Relaxed structures: I-42d CuPN2(101) on P42/mnm MgF2(100)

2 cells of CuPN2(101) on 3 of MgF2(100), with [010] along [010]; the film is strained by +3.1% and +2.4% in the plane and −2.0% along its normal. The learned potential PET-MAD placed the film on the substrate, for up to three pairs of terminations. DFT then relaxed up to 6 Å on each side of the interface, with the rest of the substrate held and the rest of the film rigid, and the same atoms of each slab alone.

The interface (20 Cu, 48 F, 24 Mg, 40 N and 20 P atoms), relaxed in r2SCAN+rVV10:
152
Lattice="0 4.5863 0 -9.08 0 0 0 0 51.84" pbc="T T F"
F -6.054 1.638 6.812
F -3.028 1.638 6.812
F -0.001 1.638 6.812
Mg -7.567 2.237 7.794
Mg -4.541 2.237 7.794
Mg -1.514 2.237 7.794
F -6.054 3.308 8.641
F -3.027 3.308 8.641
F 0 3.308 8.641
F -7.567 0.953 9.254
F -4.541 0.953 9.254
F -1.514 0.953 9.254
Mg -6.054 0.003 10.132
Mg -3.027 0.003 10.132
Mg -0.001 0.003 10.132
F -7.567 3.659 11.02
F -4.54 3.659 11.02
F -1.514 3.659 11.02
F -6.053 1.375 11.541
F -3.027 1.375 11.541
F 0 1.375 11.541
Mg -7.567 2.293 12.441
Mg -4.54 2.293 12.441
Mg -1.513 2.293 12.441
F -6.053 3.198 13.346
F -3.027 3.198 13.346
F 0 3.198 13.346
F -7.567 0.905 13.83
F -4.54 0.905 13.83
F -1.513 0.905 13.83
Mg -6.053 0 14.735
Mg -3.027 0 14.735
Mg 0 0 14.735
F -7.567 3.682 15.64
F -4.54 3.682 15.64
F -1.513 3.682 15.64
F -6.053 1.388 16.123
F -3.027 1.388 16.123
F 0 1.388 16.123
Mg -7.567 2.293 17.028
Mg -4.54 2.293 17.028
Mg -1.513 2.293 17.028
F -6.053 3.198 17.933
F -3.027 3.198 17.933
F 0 3.198 17.933
F -7.567 0.905 18.416
F -4.54 0.905 18.416
F -1.513 0.905 18.416
Mg -6.053 0 19.321
Mg -3.027 0 19.321
Mg 0 0 19.321
F -1.511 3.649 20.219
F -7.573 3.656 20.206
F -4.532 3.651 20.171
F -6.068 1.341 20.771
F -2.995 1.348 20.761
F -0.001 1.358 20.794
Mg -4.519 2.296 21.569
Mg -7.585 2.342 21.667
Mg -1.502 2.302 21.693
F -5.992 3.302 22.381
F -3.049 3.276 22.464
F -0.027 3.31 22.531
F -4.487 1.065 23.091
F -7.555 1.071 23.176
F -1.536 1.011 23.251
Mg -6 0.021 23.793
Mg -3.036 4.5 23.964
Mg -0.031 4.567 24.14
F -7.427 3.591 24.519
F -1.609 3.534 24.823
F -4.598 3.976 24.898
Cu -7.896 2.294 25.864
N -8.942 0.803 26.095
Cu -1.291 2.144 26.6
N -2.913 1.202 27.353
N -7.465 3.51 27.408
P -8.634 0.083 27.492
P -4.101 2.355 27.49
N -5.523 1.642 27.996
N -0.999 3.889 27.968
P -2.398 0.06 28.415
P -6.946 2.368 28.436
N -8.13 1.191 28.688
N -3.619 3.521 28.68
Cu -5.221 0.098 29.307
Cu -0.686 2.351 29.308
N -2.09 0.846 29.866
N -6.627 3.139 29.883
Cu -8.018 0.046 30.375
Cu -3.435 2.375 30.392
N -5.13 1.216 31.107
N -0.594 3.51 31.118
P -1.783 0.078 31.289
P -6.333 2.371 31.292
N -7.755 1.632 31.747
N -3.215 3.925 31.747
P -4.635 0.072 32.214
P -0.095 2.366 32.214
N -1.289 1.218 32.394
N -5.829 3.512 32.394
Cu -7.475 0.059 33.136
Cu -2.935 2.352 33.136
N -4.33 0.842 33.642
N -8.87 3.135 33.642
Cu -1.222 0.041 34.152
Cu -5.763 2.334 34.152
N -7.411 1.227 34.903
N -2.871 3.52 34.903
P -4.072 0.073 35.076
P -8.612 2.366 35.076
N -0.963 1.632 35.519
N -5.503 3.925 35.519
P -6.923 0.072 35.986
P -2.382 2.366 35.986
N -3.577 1.218 36.166
N -8.117 3.512 36.166
Cu -0.683 0.059 36.908
Cu -5.223 2.352 36.908
N -6.618 0.842 37.414
N -2.078 3.135 37.414
Cu -3.51 0.041 37.924
Cu -8.05 2.334 37.924
N -0.619 1.227 38.675
N -5.159 3.52 38.675
P -6.36 0.073 38.848
P -1.82 2.366 38.848
N -3.251 1.632 39.291
N -7.791 3.925 39.291
P -0.13 0.076 39.771
P -4.669 2.37 39.773
N -5.869 1.22 39.941
N -1.329 3.513 39.949
Cu -2.997 0.076 40.679
Cu -7.513 2.347 40.667
N -8.881 0.858 41.167
N -4.352 3.133 41.181
Cu -5.753 0.036 41.711
Cu -1.196 2.349 41.792
N -7.373 3.477 42.346
N -2.796 1.195 42.356
P -8.576 0.057 42.615
P -3.989 2.326 42.627
N -0.9 3.913 43.029
N -5.416 1.557 43.062
P -2.297 0.064 43.637
P -6.861 2.369 43.572
N -8.077 1.226 43.663
N -3.508 3.482 43.668
Cu -5.196 4.383 44.227
Cu -7.499 0.029 45.044
N -6.516 3.063 44.956

The strained slab of I-42d CuPN2(101) alone (20 Cu, 40 N and 20 P atoms), relaxed in r2SCAN+rVV10:
80
Lattice="0 4.5863 0 -9.08 0 0 0 0 33.6" pbc="T T F"
Cu -7.981 2.4 7.197
N -8.929 0.848 7.371
Cu -1.209 2.143 8.04
N -2.885 1.233 8.647
N -7.414 3.541 8.643
P -4.081 2.406 8.693
P -8.604 0.118 8.752
N -0.975 3.898 9.231
N -5.483 1.662 9.272
P -2.388 0.084 9.692
P -6.889 2.385 9.701
N -8.085 1.211 9.966
N -3.588 3.538 9.96
Cu -5.163 0.128 10.568
Cu -0.633 2.375 10.616
N -2.04 0.867 11.141
N -6.599 3.171 11.148
Cu -7.98 0.086 11.644
Cu -3.407 2.392 11.646
N -5.093 1.244 12.381
N -0.552 3.538 12.396
P -1.746 0.103 12.563
P -6.294 2.401 12.557
N -7.716 1.659 13.02
N -3.176 3.952 13.02
P -4.595 0.099 13.487
P -0.055 2.392 13.487
N -1.25 1.245 13.667
N -5.79 3.538 13.667
Cu -7.436 0.085 14.409
Cu -2.896 2.378 14.409
N -4.291 0.868 14.915
N -8.831 3.162 14.915
Cu -1.183 0.068 15.425
Cu -5.723 2.361 15.425
N -7.371 1.253 16.176
N -2.831 3.546 16.176
P -4.032 0.1 16.349
P -8.572 2.393 16.349
N -0.924 1.659 16.792
N -5.464 3.952 16.792
P -6.883 0.099 17.259
P -2.343 2.392 17.259
N -3.538 1.245 17.439
N -8.078 3.538 17.439
Cu -0.644 0.085 18.181
Cu -5.184 2.378 18.181
N -6.579 0.868 18.687
N -2.038 3.162 18.687
Cu -3.471 0.068 19.197
Cu -8.011 2.361 19.197
N -0.579 1.253 19.948
N -5.119 3.546 19.948
P -6.32 0.1 20.121
P -1.78 2.393 20.121
N -3.212 1.659 20.564
N -7.752 3.952 20.564
P -0.09 0.103 21.044
P -4.629 2.397 21.046
N -5.83 1.246 21.214
N -1.29 3.54 21.222
Cu -7.474 2.374 21.941
Cu -2.958 0.103 21.952
N -8.841 0.884 22.44
N -4.313 3.159 22.454
Cu -5.714 0.062 22.984
Cu -1.157 2.375 23.065
N -2.756 1.222 23.629
N -7.333 3.503 23.619
P -8.536 0.083 23.888
P -3.95 2.353 23.9
N -5.376 1.584 24.335
N -0.861 3.94 24.302
P -6.822 2.396 24.845
P -2.258 0.091 24.91
N -8.038 1.253 24.936
N -3.469 3.509 24.941
Cu -5.157 4.41 25.5
N -6.476 3.089 26.229
Cu -7.46 0.055 26.317
